Relaxed crystal structures

La2CdO4 (C2/m), relaxed in r2SCAN:
{"group": "C2/m", "cell": {"a": 14.321, "b": 3.829, "c": 10.565, "beta": 121.82}, "sites": [["La", "4i", 0.1135, 0, 0.4552], ["La", "4i", 0.3429, 0, 0.1879], ["Cd", "4i", 0.352, 0, 0.7926], ["O", "4i", 0.0812, 0, 0.6532], ["O", "4i", 0.2548, 0, 0.3664], ["O", "4i", 0.295, 0, 0.9353], ["O", "4i", 0.4568, 0, 0.7126]]}

La2HgO4 (C2/m), relaxed in r2SCAN:
{"group": "C2/m", "cell": {"a": 14.102, "b": 3.917, "c": 10.386, "beta": 120.31}, "sites": [["La", "4i", 0.1196, 0, 0.4563], ["La", "4i", 0.3402, 0, 0.2016], ["Hg", "4i", 0.3838, 0, 0.8378], ["O", "4i", 0.0809, 0, 0.6547], ["O", "4i", 0.2739, 0, 0.3916], ["O", "4i", 0.2969, 0, 0.9394], ["O", "4i", 0.463, 0, 0.7257]]}

La2CdGeO6 (R-3), relaxed in r2SCAN:
{"group": "R-3", "cell": {"a": 5.781, "c": 13.501}, "sites": [["La", "6c", 0, 0, 0.2564], ["Cd", "3a", 0, 0, 0], ["Ge", "3b", 0, 0, 0.5], ["O", "18f", 0.5696, 0.9599, 0.2476]]}

LaInO3 (Cmcm), relaxed in r2SCAN:
{"group": "Cmcm", "cell": {"a": 3.346, "b": 10.626, "c": 7.76}, "sites": [["La", "4c", 0, 0.2543, 0.25], ["In", "4a", 0, 0, 0], ["O", "4c", 0, 0.9182, 0.25], ["O", "8f", 0, 0.6366, 0.4435]]}

LaGaO3 (Imma), relaxed in r2SCAN:
{"group": "Imma", "cell": {"a": 5.487, "b": 7.759, "c": 5.539}, "sites": [["La", "4e", 0, 0.25, 0.4944], ["Ga", "4a", 0, 0, 0], ["O", "4e", 0, 0.25, 0.9273], ["O", "8g", 0.25, 0.0393, 0.25]]}

La4In2O9 (C2/m), relaxed in r2SCAN:
{"group": "C2/m", "cell": {"a": 14.541, "b": 3.644, "c": 9.008, "beta": 103.81}, "sites": [["La", "4i", 0.6333, 0, 0.4935], ["La", "4i", 0.6811, 0, 0.1294], ["In", "4i", 0.9705, 0, 0.1815], ["O", "4i", 0.117, 0, 0.2719], ["O", "4i", 0.8321, 0, 0.0497], ["O", "4i", 0.782, 0, 0.3838], ["O", "4i", 0.465, 0, 0.3225], ["O", "2b", 0, 0.5, 0]]}

LaSbO4 (C2/c), relaxed in r2SCAN:
{"group": "I2/c", "cell": {"a": 5.841, "b": 11.348, "c": 5.107, "beta": 98.05}, "sites": [["La", "4e", 0, 0.6436, 0.25], ["Sb", "4e", 0, 0.087, 0.25], ["O", "8f", 0.2143, 0.0334, 0.0014], ["O", "8f", 0.1506, 0.2041, 0.4865]]}

La2CdSnO6 (R3), relaxed in r2SCAN:
{"group": "R3", "cell": {"a": 5.896, "c": 14.37}, "sites": [["La", "3a", 0, 0, 0.268], ["La", "3a", 0, 0, 0.7673], ["Cd", "3a", 0, 0, 0.0052], ["Sn", "3a", 0, 0, 0.4991], ["O", "9b", 0.5995, -0.0046, 0.2363], ["O", "9b", 0.9605, 0.3727, 0.7412]]}
